Relaxed structures: P21/c La2Si2O7(011) on Fd-3m Si(100)

1 cell of La2Si2O7(011) on 6 of Si(100), with [100] along [001]; the film is strained by +3.3% and +0.1% in the plane and −1.5% along its normal. The learned potential PET-MAD placed the film on the substrate, for up to three pairs of terminations. DFT then relaxed up to 6 Å on each side of the interface, with the rest of the substrate held and the rest of the film rigid, and the same atoms of each slab alone.

The interface (12 H, 24 La, 84 O and 126 Si atoms), relaxed in r2SCAN+rVV10:
246
Lattice="3.8403 3.8403 0 -11.5209 11.5209 0 0 0 60.48" pbc="T T F"
H -1.918 5.5 7.847
H 1.923 5.5 7.847
H -5.758 9.34 7.847
H -1.918 9.34 7.847
H -9.598 13.18 7.847
H -5.758 13.18 7.847
H -1.926 3.691 8.997
H 1.915 3.691 8.997
H -5.766 7.531 8.997
H -1.926 7.531 8.997
H -9.606 11.371 8.997
H -5.766 11.371 8.997
Si -1.921 2.223 9.221
Si 1.92 2.223 9.221
Si -5.761 6.063 9.221
Si -1.921 6.063 9.221
Si -9.601 9.904 9.221
Si -5.761 9.904 9.221
Si -0.001 1.895 10.512
Si -3.842 5.736 10.512
Si -0.001 5.736 10.512
Si -7.682 9.576 10.512
Si -3.842 9.576 10.512
Si -7.682 13.416 10.512
Si 0 3.818 11.869
Si -3.84 7.658 11.869
Si 0 7.658 11.869
Si -7.68 11.498 11.869
Si -3.84 11.498 11.869
Si -7.68 15.339 11.869
Si -1.92 3.842 13.225
Si 1.92 3.842 13.225
Si -5.761 7.683 13.225
Si -1.92 7.683 13.225
Si -9.601 11.523 13.225
Si -5.761 11.523 13.225
Si -1.92 1.92 14.579
Si 1.92 1.92 14.579
Si -5.76 5.76 14.579
Si -1.92 5.76 14.579
Si -9.601 9.601 14.579
Si -5.76 9.601 14.579
Si 0 1.92 15.937
Si -3.84 5.76 15.937
Si 0 5.76 15.937
Si -7.681 9.601 15.937
Si -3.84 9.601 15.937
Si -7.681 13.441 15.937
Si 0 0 17.295
Si -3.84 3.84 17.295
Si 0 3.84 17.295
Si -7.681 7.681 17.295
Si -3.84 7.681 17.295
Si -7.681 11.521 17.295
Si -1.92 3.84 18.652
Si 1.92 3.84 18.652
Si -5.76 7.681 18.652
Si -1.92 7.681 18.652
Si -9.601 11.521 18.652
Si -5.76 11.521 18.652
Si -1.92 1.92 20.01
Si 1.92 1.92 20.01
Si -5.76 5.76 20.01
Si -1.92 5.76 20.01
Si -9.601 9.601 20.01
Si -5.76 9.601 20.01
Si 0 1.92 21.368
Si -3.84 5.76 21.368
Si 0 5.76 21.368
Si -7.681 9.601 21.368
Si -3.84 9.601 21.368
Si -7.681 13.441 21.368
Si 0 0 22.726
Si -3.84 3.84 22.726
Si 0 3.84 22.726
Si -7.681 7.681 22.726
Si -3.84 7.681 22.726
Si -7.681 11.521 22.726
Si -1.92 3.84 24.083
Si 1.92 3.84 24.083
Si -5.76 7.681 24.083
Si -1.92 7.681 24.083
Si -9.601 11.521 24.083
Si -5.76 11.521 24.083
Si -1.92 1.92 25.441
Si 1.92 1.92 25.441
Si -5.76 5.76 25.441
Si -1.92 5.76 25.441
Si -9.601 9.601 25.441
Si -5.76 9.601 25.441
Si 0.011 5.78 26.722
Si -3.851 5.756 26.834
Si -7.692 9.565 26.837
Si -3.842 9.597 26.754
Si -7.693 13.43 26.777
Si 0.02 1.937 26.864
Si -0.009 7.613 28.127
Si -3.861 7.735 28.138
Si 0.096 3.978 28.152
Si -3.869 11.44 28.175
Si -7.754 11.52 28.162
Si -7.657 15.305 28.167
Si -1.886 3.98 29.444
Si -5.77 7.686 29.528
Si -1.942 7.715 29.506
Si -5.846 11.52 29.514
Si 2.006 3.912 29.588
Si -9.629 11.504 29.602
Si -0.82 2.107 30.51
Si -2.808 5.808 30.685
Si -6.646 9.569 30.691
Si -5.141 5.713 30.812
Si -9.03 9.529 30.843
Si 1.515 1.915 30.85
La 0.153 6.342 31.701
La -3.881 10.555 31.853
O -1.311 2.519 32.181
O -2.146 5.813 32.307
O -6.172 9.522 32.376
O -5.388 12.806 32.452
O 0.667 4.293 32.669
La 3.183 3.774 32.97
O -3.956 8.605 33.21
Si -0.347 3.254 33.376
O -3.854 4.145 33.404
O -6.243 7.091 33.525
Si -5.531 8.526 33.553
O -7.816 13.012 33.661
Si -2.599 5.108 33.766
Si -6.241 13.279 33.826
O -9.954 11.041 33.951
O 0.229 2.002 34.155
O -1.365 4.175 34.258
La -1.994 8.72 34.661
O -2.848 6.266 34.845
O 2.47 3.602 35.073
O -5.766 9.1 35.053
O -5.606 12.509 35.125
La -9.571 12.698 35.619
O 1.318 5.749 36.154
O -5.424 6.606 36.269
O -0.437 7.859 36.339
Si 2.295 4.458 36.425
Si -5.279 8.223 36.352
O -3.684 8.514 36.608
Si -5.97 12.782 36.707
O -0.127 1.075 37.081
Si 0.395 6.688 37.093
O -7.571 12.641 37.05
O -9.44 10.472 37.155
La -3.057 6.064 37.285
O 1.654 3.353 37.432
O -6.187 8.605 37.608
O -5.283 11.67 37.671
O -0.653 5.809 37.961
O -2.535 3.672 38.192
La -3.316 10.252 38.378
La -7.33 10.449 38.509
La -7.691 14.564 38.834
La -0.188 3.238 38.963
O -4.815 5.982 39.152
O -2.856 7.687 39.375
O 1.772 1.817 39.669
O 2.681 4.886 39.735
O -5.156 10.138 39.911
La -0.454 7.426 40.06
O -9.423 10.7 40.186
O -7.424 12.369 40.248
Si -3.904 6.802 40.266
O -7.201 8.527 40.256
Si -9.027 12.233 40.599
O 0.207 4.933 40.728
Si -5.802 9.036 40.922
Si 1.774 5.291 41.005
O -1.916 3.067 41.124
O -3.19 5.613 41.095
O -4.816 7.769 41.204
La -5.375 12.276 41.69
O -9.316 12.525 42.168
O 2.287 4.523 42.343
O -0.965 7.144 42.255
O -6.054 9.905 42.26
La -1.645 4.773 42.819
O -2.2 9.284 43.311
O -8.94 10.142 43.392
O -3.825 11.438 43.406
Si -8.798 11.761 43.506
Si -1.217 8.013 43.592
O -7.232 12.123 43.78
Si 2.004 4.818 43.913
Si -3.119 10.25 44.244
O -1.437 2.509 44.325
O -3.658 4.683 44.256
O 0.4 4.688 44.265
La -6.574 9.623 44.455
O -1.864 6.912 44.602
O 2.721 3.708 44.84
O -9.705 12.163 44.777
O -4.17 9.367 45.131
O -6.053 7.231 45.362
La -6.834 13.81 45.548
La 0.673 2.486 45.679
La 0.312 6.602 46.004
La -3.706 6.797 46.133
O -8.333 9.54 46.321
O -6.374 11.245 46.545
O -1.746 5.376 46.839
O -0.837 8.444 46.904
O -8.674 13.696 47.081
La -3.972 10.985 47.23
O -1.42 2.738 47.356
O 0.579 4.406 47.418
Si -7.422 10.361 47.436
O -10.719 12.085 47.425
Si -1.022 4.268 47.775
O -3.306 8.511 47.923
Si -9.313 12.574 48.071
O -5.455 6.652 48.203
Si -1.727 8.868 48.181
O -6.627 9.187 48.188
O -8.335 11.303 48.365
La 2.526 4.352 48.943
O -1.262 4.586 49.341
O -1.15 8.194 49.543
O -9.516 13.368 49.456
O -4.37 10.778 49.561
La -5.102 8.354 49.903
O -5.837 12.869 50.337
O -0.878 2.218 50.545
O -7.441 15.027 50.601
Si -0.69 3.832 50.685
Si -4.671 11.788 50.776
O 0.922 3.962 50.851
Si -1.562 8.637 51.087
O -3.153 8.345 51.213
O -7.196 8.824 51.212
O -4.879 6.313 51.293
Si -6.742 13.786 51.352
La 1.278 1.645 51.512
O -1.503 4.48 51.917
O -5.245 10.977 52.064
O -7.817 12.8 52.083
O -0.921 7.667 52.208
La -2.733 6.181 52.336
O -9.605 10.659 52.457
La -7.338 10.588 52.661

The strained slab of P21/c La2Si2O7(011) alone (24 La, 84 O and 24 Si atoms), relaxed in r2SCAN+rVV10:
132
Lattice="3.8403 3.8403 0 -11.5209 11.5209 0 0 0 34.56" pbc="T T F"
La 0.321 6.449 6.917
O -1.231 2.521 7.036
O -6.111 9.35 7.308
La -4.298 10.9 7.256
O 0.805 4.22 7.418
O -1.805 6.07 7.436
O -5.55 12.607 7.601
La 3.213 3.886 8.035
Si -0.282 3.248 8.157
O -5.965 6.878 8.233
O -3.696 4.403 8.317
O -3.872 8.711 8.315
Si -5.454 8.397 8.441
Si -2.365 5.267 8.736
O -7.962 13.108 8.678
O 0.401 2.02 8.94
Si -6.351 13.232 8.857
O -9.992 10.998 9.021
O -1.196 4.178 9.15
La -1.927 8.699 9.658
O -2.643 6.269 9.965
O -5.885 8.85 9.974
O 2.457 3.683 10.081
O -5.786 12.449 10.19
La -9.567 12.713 10.624
O 1.309 5.767 11.174
O -5.41 6.562 11.327
Si -5.307 8.188 11.346
O -0.406 7.876 11.355
Si 2.279 4.484 11.464
O -3.726 8.548 11.595
Si -6.013 12.787 11.765
O -0.135 1.104 12.096
Si 0.386 6.699 12.119
O -7.612 12.669 12.15
O -9.445 10.475 12.176
La -3.062 6.067 12.306
O 1.649 3.356 12.453
O -6.192 8.608 12.629
O -5.288 11.673 12.692
O -0.658 5.812 12.982
O -2.54 3.675 13.213
La -3.321 10.255 13.399
La -7.335 10.452 13.53
La -7.697 14.567 13.855
La -0.193 3.241 13.984
O -4.821 5.985 14.172
O -2.861 7.69 14.396
O 1.766 1.82 14.69
O 2.675 4.889 14.756
O -5.161 10.141 14.932
La -0.459 7.43 15.081
O -9.428 10.704 15.207
Si -3.91 6.805 15.287
O -7.206 8.53 15.277
O -7.429 12.372 15.269
Si -9.032 12.236 15.62
O 0.202 4.936 15.749
Si -5.807 9.039 15.943
Si 1.769 5.294 16.026
O -1.921 3.07 16.145
O -3.195 5.616 16.116
O -4.822 7.771 16.225
La -5.38 12.279 16.712
O -9.321 12.528 17.189
O -0.97 7.147 17.276
O -6.059 9.908 17.28
O 2.281 4.526 17.364
La -1.65 4.776 17.84
O -2.205 9.287 18.332
O -8.945 10.145 18.413
O -3.83 11.441 18.427
Si -8.803 11.764 18.527
Si -1.223 8.016 18.613
O -7.237 12.126 18.801
Si 1.998 4.821 18.934
O -1.442 2.512 19.346
O -3.663 4.686 19.277
O 0.394 4.691 19.286
Si -3.124 10.253 19.265
La -6.58 9.626 19.476
O -1.869 6.915 19.623
O -9.71 12.166 19.798
O 2.715 3.711 19.861
O -4.176 9.37 20.152
O -6.058 7.234 20.383
La -6.839 13.813 20.569
La 0.668 2.489 20.7
La 0.306 6.605 21.025
La -3.711 6.8 21.154
O -8.338 9.543 21.342
O -6.379 11.248 21.566
O -1.751 5.379 21.86
O -0.842 8.447 21.925
O -8.679 13.699 22.102
La -3.977 10.988 22.251
O -1.425 2.741 22.377
O 0.574 4.409 22.439
O -10.724 12.088 22.447
Si -7.428 10.364 22.457
Si -1.027 4.271 22.795
O -3.311 8.514 22.944
Si -9.318 12.577 23.092
O -5.461 6.655 23.224
Si -1.732 8.871 23.202
O -6.632 9.19 23.209
O -8.34 11.306 23.386
La 2.521 4.355 23.964
O -1.268 4.589 24.362
O -9.521 13.371 24.477
O -1.156 8.197 24.564
O -4.376 10.781 24.582
La -5.108 8.357 24.924
O -5.842 12.871 25.358
O -0.883 2.221 25.566
O -7.447 15.03 25.622
Si -0.696 3.835 25.706
Si -4.676 11.791 25.797
O 0.916 3.965 25.872
Si -1.568 8.64 26.108
O -3.158 8.348 26.234
O -7.202 8.827 26.233
O -4.884 6.316 26.314
Si -6.747 13.789 26.373
La 1.273 1.648 26.533
O -1.509 4.483 26.938
O -5.25 10.98 27.085
O -7.822 12.803 27.104
O -0.927 7.67 27.229
La -2.738 6.184 27.357
O -9.61 10.662 27.478
La -7.343 10.591 27.682
